Relaxed structures from a DFT study of these cases:
- the reaction MoF6 → MoF5* + F* on bare TiN(100)
- MoF6 adsorbed on bare TiN(100)

They can include metastable forms and reference structures, such as a clean host or a free molecule. Learned potentials proposed many of the starting structures, and made any amorphous part.

A slab (F6MoN52Ti52), relaxed in r2SCAN+rVV10 with the first 52 atoms held:
111
Lattice="10.77 0 0 0 10.77 0 0 0 25" pbc="T T F"
N 0 0 6
Ti 2.071 0.414 6
N 4.142 0.828 6
Ti 6.214 1.243 6
N 8.285 1.657 6
Ti 10.356 2.071 6
N 1.657 2.485 6
Ti 3.728 2.9 6
N 5.799 3.314 6
Ti 7.87 3.728 6
N 9.942 4.142 6
Ti 1.243 4.557 6
N 3.314 4.971 6
Ti 5.385 5.385 6
N 7.456 5.799 6
Ti 9.527 6.214 6
N 0.828 6.628 6
Ti 2.9 7.042 6
N 4.971 7.456 6
Ti 7.042 7.87 6
N 9.113 8.285 6
Ti 0.414 8.699 6
N 2.485 9.113 6
Ti 4.557 9.527 6
N 6.628 9.942 6
Ti 8.699 10.356 6
Ti 0 0 8.112
N 2.071 0.414 8.112
Ti 4.142 0.828 8.112
N 6.214 1.243 8.112
Ti 8.285 1.657 8.112
N 10.356 2.071 8.112
Ti 1.657 2.485 8.112
N 3.728 2.9 8.112
Ti 5.799 3.314 8.112
N 7.87 3.728 8.112
Ti 9.942 4.142 8.112
N 1.243 4.557 8.112
Ti 3.314 4.971 8.112
N 5.385 5.385 8.112
Ti 7.456 5.799 8.112
N 9.527 6.214 8.112
Ti 0.828 6.628 8.112
N 2.9 7.042 8.112
Ti 4.971 7.456 8.112
N 7.042 7.87 8.112
Ti 9.113 8.285 8.112
N 0.414 8.699 8.112
Ti 2.485 9.113 8.112
N 4.557 9.527 8.112
Ti 6.628 9.942 8.112
N 8.699 10.356 8.112
Ti 6.199 1.239 10.22
N 8.286 1.659 10.244
Ti 10.383 2.053 10.229
Ti 3.717 2.874 10.213
N 5.799 3.313 10.238
Ti 7.879 3.729 10.22
N 9.943 4.139 10.244
Ti 1.244 4.53 10.221
N 3.315 4.969 10.237
Ti 5.388 5.385 10.223
N 7.456 5.8 10.236
Ti 9.524 6.22 10.221
N 0.829 6.624 10.242
Ti 2.899 7.055 10.221
N 4.967 7.461 10.238
Ti 7.034 7.869 10.223
N 9.115 8.287 10.237
Ti 0.431 8.725 10.21
Ti 4.527 9.542 10.224
N 6.627 9.943 10.245
Ti 8.719 10.364 10.223
Ti 2.045 0.433 10.345
N 4.136 0.826 10.275
N 1.662 2.488 10.268
N 2.482 9.119 10.273
N 10.768 10.767 10.27
Ti 8.27 1.66 12.238
Ti 5.805 3.331 12.229
Ti 9.934 4.147 12.239
Ti 3.322 4.994 12.226
Ti 7.458 5.799 12.236
Ti 0.815 6.618 12.23
Ti 4.986 7.455 12.235
Ti 9.1 8.271 12.228
Ti 6.63 9.932 12.236
N 10.321 2.093 12.31
N 3.764 2.923 12.276
N 0.406 8.659 12.275
N 4.573 9.515 12.333
N 2.038 0.437 12.375
Ti 4.219 0.84 12.385
N 6.217 1.246 12.385
Ti 1.666 2.531 12.435
N 7.873 3.732 12.373
N 1.236 4.584 12.351
N 5.391 5.384 12.381
N 9.526 6.214 12.381
N 2.901 7.038 12.383
N 7.041 7.868 12.382
Ti 2.499 9.033 12.382
N 8.668 10.347 12.352
Ti 10.732 10.753 12.441
F 3.8 0.784 14.327
F 2.389 9.441 14.324
Mo 1.702 0.654 14.449
F 2.182 2.656 14.366
F 0.035 10.214 14.368
F 0.197 1.661 15.03
F 2.027 0.423 16.305

A slab (F6MoN52Ti52), relaxed in r2SCAN+rVV10 with the first 52 atoms held:
111
Lattice="10.77 0 0 0 10.77 0 0 0 25" pbc="T T F"
N 0 0 6
Ti 2.071 0.414 6
N 4.142 0.828 6
Ti 6.214 1.243 6
N 8.285 1.657 6
Ti 10.356 2.071 6
N 1.657 2.485 6
Ti 3.728 2.9 6
N 5.799 3.314 6
Ti 7.87 3.728 6
N 9.942 4.142 6
Ti 1.243 4.557 6
N 3.314 4.971 6
Ti 5.385 5.385 6
N 7.456 5.799 6
Ti 9.527 6.214 6
N 0.828 6.628 6
Ti 2.9 7.042 6
N 4.971 7.456 6
Ti 7.042 7.87 6
N 9.113 8.285 6
Ti 0.414 8.699 6
N 2.485 9.113 6
Ti 4.557 9.527 6
N 6.628 9.942 6
Ti 8.699 10.356 6
Ti 0 0 8.112
N 2.071 0.414 8.112
Ti 4.142 0.828 8.112
N 6.214 1.243 8.112
Ti 8.285 1.657 8.112
N 10.356 2.071 8.112
Ti 1.657 2.485 8.112
N 3.728 2.9 8.112
Ti 5.799 3.314 8.112
N 7.87 3.728 8.112
Ti 9.942 4.142 8.112
N 1.243 4.557 8.112
Ti 3.314 4.971 8.112
N 5.385 5.385 8.112
Ti 7.456 5.799 8.112
N 9.527 6.214 8.112
Ti 0.828 6.628 8.112
N 2.9 7.042 8.112
Ti 4.971 7.456 8.112
N 7.042 7.87 8.112
Ti 9.113 8.285 8.112
N 0.414 8.699 8.112
Ti 2.485 9.113 8.112
N 4.557 9.527 8.112
Ti 6.628 9.942 8.112
N 8.699 10.356 8.112
Ti 2.044 0.414 10.221
N 4.139 0.828 10.243
Ti 6.238 1.225 10.209
Ti 10.338 2.044 10.229
N 1.654 2.484 10.244
Ti 3.734 2.903 10.221
N 5.802 3.312 10.238
Ti 7.879 3.708 10.223
N 9.943 4.141 10.244
Ti 1.245 4.549 10.22
N 3.315 4.97 10.235
Ti 5.384 5.392 10.223
N 7.458 5.8 10.246
Ti 9.523 6.229 10.22
N 0.827 6.628 10.238
Ti 2.9 7.039 10.223
N 4.975 7.46 10.238
Ti 7.057 7.9 10.224
Ti 0.388 8.71 10.213
N 2.484 9.112 10.238
Ti 4.571 9.528 10.22
N 8.281 1.66 10.27
N 9.111 8.291 10.275
N 6.634 9.944 10.273
Ti 8.717 10.382 10.343
N 0.003 10.765 10.267
Ti 4.132 0.84 12.23
Ti 1.661 2.492 12.239
Ti 5.785 3.327 12.228
Ti 9.945 4.157 12.238
Ti 3.314 4.97 12.236
Ti 7.447 5.797 12.236
Ti 0.845 6.623 12.229
Ti 4.97 7.442 12.235
Ti 2.508 9.104 12.226
N 6.175 1.25 12.275
N 10.377 2.107 12.31
N 7.03 7.854 12.335
N 0.439 8.663 12.275
N 2.099 0.42 12.351
Ti 8.268 1.695 12.441
N 3.729 2.901 12.381
N 7.861 3.759 12.351
N 1.247 4.554 12.373
N 5.382 5.386 12.382
N 9.53 6.21 12.386
N 2.899 7.036 12.381
Ti 9.123 8.207 12.386
N 4.552 9.526 12.383
Ti 6.548 9.929 12.382
N 8.722 10.389 12.374
Ti 0.045 10.76 12.433
F 9.067 8.628 14.328
F 6.956 10.042 14.324
F 7.734 1.626 14.367
F 0.168 10.244 14.366
Mo 8.938 10.725 14.449
F 9.948 1.457 15.034
F 8.698 10.402 16.304

A slab (F6MoN52Ti52), relaxed in r2SCAN+rVV10 with the first 52 atoms held:
111
Lattice="10.77 0 0 0 10.77 0 0 0 25" pbc="T T F"
N 0 0 6
Ti 2.071 0.414 6
N 4.142 0.828 6
Ti 6.214 1.243 6
N 8.285 1.657 6
Ti 10.356 2.071 6
N 1.657 2.485 6
Ti 3.728 2.9 6
N 5.799 3.314 6
Ti 7.87 3.728 6
N 9.942 4.142 6
Ti 1.243 4.557 6
N 3.314 4.971 6
Ti 5.385 5.385 6
N 7.456 5.799 6
Ti 9.527 6.214 6
N 0.828 6.628 6
Ti 2.9 7.042 6
N 4.971 7.456 6
Ti 7.042 7.87 6
N 9.113 8.285 6
Ti 0.414 8.699 6
N 2.485 9.113 6
Ti 4.557 9.527 6
N 6.628 9.942 6
Ti 8.699 10.356 6
Ti 0 0 8.112
N 2.071 0.414 8.112
Ti 4.142 0.828 8.112
N 6.214 1.243 8.112
Ti 8.285 1.657 8.112
N 10.356 2.071 8.112
Ti 1.657 2.485 8.112
N 3.728 2.9 8.112
Ti 5.799 3.314 8.112
N 7.87 3.728 8.112
Ti 9.942 4.142 8.112
N 1.243 4.557 8.112
Ti 3.314 4.971 8.112
N 5.385 5.385 8.112
Ti 7.456 5.799 8.112
N 9.527 6.214 8.112
Ti 0.828 6.628 8.112
N 2.9 7.042 8.112
Ti 4.971 7.456 8.112
N 7.042 7.87 8.112
Ti 9.113 8.285 8.112
N 0.414 8.699 8.112
Ti 2.485 9.113 8.112
N 4.557 9.527 8.112
Ti 6.628 9.942 8.112
N 8.699 10.356 8.112
Ti 2.054 0.387 10.228
N 4.139 0.827 10.244
Ti 6.22 1.247 10.221
N 8.287 1.655 10.237
Ti 10.364 2.051 10.223
N 1.659 2.484 10.244
Ti 3.729 2.891 10.22
N 5.8 3.314 10.236
Ti 7.869 3.736 10.223
N 9.943 4.143 10.245
Ti 1.239 4.572 10.22
N 3.313 4.971 10.238
Ti 5.385 5.382 10.223
N 7.461 5.803 10.238
Ti 9.542 6.243 10.224
Ti 2.874 7.054 10.213
N 4.969 7.455 10.238
Ti 7.055 7.871 10.221
Ti 4.53 9.526 10.22
N 6.624 9.941 10.242
Ti 8.725 10.339 10.21
N 10.767 0.003 10.269
N 0.826 6.634 10.274
N 9.119 8.288 10.274
Ti 0.433 8.725 10.345
N 2.488 9.108 10.269
Ti 4.146 0.836 12.239
Ti 8.271 1.67 12.228
Ti 1.66 2.5 12.237
Ti 5.799 3.313 12.235
Ti 9.932 4.139 12.236
Ti 3.331 4.965 12.229
Ti 7.455 5.785 12.235
Ti 4.994 7.448 12.226
Ti 6.618 9.955 12.23
N 2.093 0.45 12.31
N 9.515 6.197 12.334
N 2.923 7.006 12.275
N 8.659 10.364 12.275
Ti 10.754 0.04 12.436
N 6.214 1.244 12.382
N 10.347 2.102 12.353
N 3.732 2.897 12.373
N 7.868 3.729 12.382
N 1.246 4.553 12.384
N 5.384 5.38 12.381
Ti 0.84 6.551 12.384
N 7.038 7.869 12.384
Ti 9.033 8.272 12.384
N 0.437 8.733 12.375
Ti 2.53 9.103 12.439
N 4.585 9.534 12.351
F 0.787 6.967 14.326
F 9.444 8.379 14.325
F 2.663 8.583 14.369
Mo 0.661 9.063 14.449
F 10.223 10.731 14.365
F 1.666 10.569 15.031
F 0.442 8.731 16.305

A slab (F6MoN52Ti52), relaxed in r2SCAN+rVV10 with the first 52 atoms held:
111
Lattice="10.77 0 0 0 10.77 0 0 0 25" pbc="T T F"
N 0 0 6
Ti 2.071 0.414 6
N 4.142 0.828 6
Ti 6.214 1.243 6
N 8.285 1.657 6
Ti 10.356 2.071 6
N 1.657 2.485 6
Ti 3.728 2.9 6
N 5.799 3.314 6
Ti 7.87 3.728 6
N 9.942 4.142 6
Ti 1.243 4.557 6
N 3.314 4.971 6
Ti 5.385 5.385 6
N 7.456 5.799 6
Ti 9.527 6.214 6
N 0.828 6.628 6
Ti 2.9 7.042 6
N 4.971 7.456 6
Ti 7.042 7.87 6
N 9.113 8.285 6
Ti 0.414 8.699 6
N 2.485 9.113 6
Ti 4.557 9.527 6
N 6.628 9.942 6
Ti 8.699 10.356 6
Ti 0 0 8.112
N 2.071 0.414 8.112
Ti 4.142 0.828 8.112
N 6.214 1.243 8.112
Ti 8.285 1.657 8.112
N 10.356 2.071 8.112
Ti 1.657 2.485 8.112
N 3.728 2.9 8.112
Ti 5.799 3.314 8.112
N 7.87 3.728 8.112
Ti 9.942 4.142 8.112
N 1.243 4.557 8.112
Ti 3.314 4.971 8.112
N 5.385 5.385 8.112
Ti 7.456 5.799 8.112
N 9.527 6.214 8.112
Ti 0.828 6.628 8.112
N 2.9 7.042 8.112
Ti 4.971 7.456 8.112
N 7.042 7.87 8.112
Ti 9.113 8.285 8.112
N 0.414 8.699 8.112
Ti 2.485 9.113 8.112
N 4.557 9.527 8.112
Ti 6.628 9.942 8.112
N 8.699 10.356 8.112
Ti 6.192 1.237 10.225
N 8.286 1.656 10.242
Ti 10.382 2.057 10.225
Ti 3.716 2.876 10.213
N 5.798 3.313 10.237
Ti 7.878 3.728 10.22
N 9.945 4.138 10.239
Ti 1.246 4.532 10.223
N 3.314 4.972 10.239
Ti 5.388 5.383 10.22
N 7.456 5.799 10.235
Ti 9.525 6.215 10.22
N 0.828 6.627 10.238
Ti 2.896 7.066 10.224
N 4.967 7.46 10.239
Ti 7.034 7.87 10.22
N 9.114 8.286 10.237
Ti 0.426 8.722 10.213
Ti 4.531 9.542 10.225
N 6.627 9.942 10.242
Ti 8.72 10.361 10.226
N 0.005 0.001 10.26
Ti 2.072 0.414 10.321
N 4.138 0.827 10.26
N 1.661 2.48 10.26
N 2.482 9.118 10.26
Ti 8.272 1.664 12.233
Ti 5.803 3.328 12.228
Ti 9.932 4.143 12.234
Ti 3.323 4.987 12.227
Ti 7.456 5.799 12.234
Ti 0.819 6.612 12.227
Ti 4.981 7.456 12.234
Ti 9.109 8.27 12.228
Ti 6.641 9.935 12.234
N 10.34 2.081 12.339
N 3.749 2.932 12.298
N 0.392 8.667 12.298
N 4.573 9.517 12.34
Ti 4.209 0.842 12.359
N 6.23 1.251 12.367
Ti 1.657 2.554 12.359
N 7.872 3.732 12.376
N 1.241 4.571 12.365
N 5.389 5.387 12.379
N 9.523 6.211 12.379
N 2.901 7.027 12.364
N 7.041 7.866 12.376
Ti 2.486 9.045 12.359
N 8.683 10.348 12.368
Ti 10.703 10.755 12.359
N 2.072 0.413 12.548
F 4.035 0.976 14.335
F 1.823 2.435 14.337
F 2.308 9.155 14.336
F 0.111 10.635 14.336
Mo 2.075 0.411 14.699
F 3.068 10.52 16.146
F 1.097 1.062 16.161

A slab (F6MoN52Ti52, net moment 1.5 μB), relaxed in r2SCAN+rVV10 with the first 52 atoms held:
111
Lattice="10.77 0 0 0 10.77 0 0 0 25" pbc="T T F"
N 0 0 6
Ti 2.071 0.414 6
N 4.142 0.828 6
Ti 6.214 1.243 6
N 8.285 1.657 6
Ti 10.356 2.071 6
N 1.657 2.485 6
Ti 3.728 2.9 6
N 5.799 3.314 6
Ti 7.87 3.728 6
N 9.942 4.142 6
Ti 1.243 4.557 6
N 3.314 4.971 6
Ti 5.385 5.385 6
N 7.456 5.799 6
Ti 9.527 6.214 6
N 0.828 6.628 6
Ti 2.9 7.042 6
N 4.971 7.456 6
Ti 7.042 7.87 6
N 9.113 8.285 6
Ti 0.414 8.699 6
N 2.485 9.113 6
Ti 4.557 9.527 6
N 6.628 9.942 6
Ti 8.699 10.356 6
Ti 0 0 8.112
N 2.071 0.414 8.112
Ti 4.142 0.828 8.112
N 6.214 1.243 8.112
Ti 8.285 1.657 8.112
N 10.356 2.071 8.112
Ti 1.657 2.485 8.112
N 3.728 2.9 8.112
Ti 5.799 3.314 8.112
N 7.87 3.728 8.112
Ti 9.942 4.142 8.112
N 1.243 4.557 8.112
Ti 3.314 4.971 8.112
N 5.385 5.385 8.112
Ti 7.456 5.799 8.112
N 9.527 6.214 8.112
Ti 0.828 6.628 8.112
N 2.9 7.042 8.112
Ti 4.971 7.456 8.112
N 7.042 7.87 8.112
Ti 9.113 8.285 8.112
N 0.414 8.699 8.112
Ti 2.485 9.113 8.112
N 4.557 9.527 8.112
Ti 6.628 9.942 8.112
N 8.699 10.356 8.112
Ti 2.053 0.413 10.222
N 4.144 0.83 10.241
Ti 6.234 1.257 10.228
Ti 10.335 2.048 10.219
N 1.659 2.484 10.241
Ti 3.763 2.907 10.213
Ti 7.844 3.707 10.218
N 9.936 4.14 10.244
Ti 1.248 4.55 10.223
N 3.315 4.971 10.234
Ti 5.388 5.361 10.216
N 7.456 5.799 10.241
Ti 9.525 6.228 10.222
N 0.828 6.63 10.238
Ti 2.897 7.041 10.223
N 4.975 7.453 10.241
Ti 7.054 7.889 10.222
Ti 0.389 8.712 10.222
N 2.485 9.114 10.24
Ti 4.579 9.536 10.22
N -0.001 -0.001 10.259
N 8.286 1.657 10.261
N 5.801 3.312 10.266
N 9.111 8.282 10.26
N 6.626 9.948 10.264
Ti 8.695 10.352 10.334
Ti 4.134 0.837 12.23
Ti 1.651 2.495 12.228
Ti 9.96 4.157 12.228
Ti 3.315 4.97 12.231
Ti 7.445 5.782 12.23
Ti 0.843 6.623 12.232
Ti 4.961 7.456 12.228
Ti 2.498 9.106 12.23
N 6.196 1.253 12.315
N 10.371 2.092 12.329
N 3.717 2.9 12.337
N 7.871 3.745 12.34
N 5.378 5.395 12.336
N 7.027 7.851 12.332
N 0.434 8.685 12.33
Ti 0.067 0.008 12.374
N 2.088 0.421 12.361
Ti 8.271 1.728 12.374
N 1.247 4.555 12.381
N 9.533 6.196 12.361
N 2.901 7.038 12.38
Ti 9.122 8.215 12.377
N 4.541 9.521 12.363
Ti 6.566 9.92 12.38
N 8.699 10.355 12.357
Ti 5.782 3.317 12.566
F 8.324 1.592 14.38
F 5.746 3.348 14.352
F 9.102 8.326 14.393
F 6.683 9.95 14.391
F 10.721 10.751 14.39
Mo 8.703 10.347 14.472
F 8.712 10.341 16.356
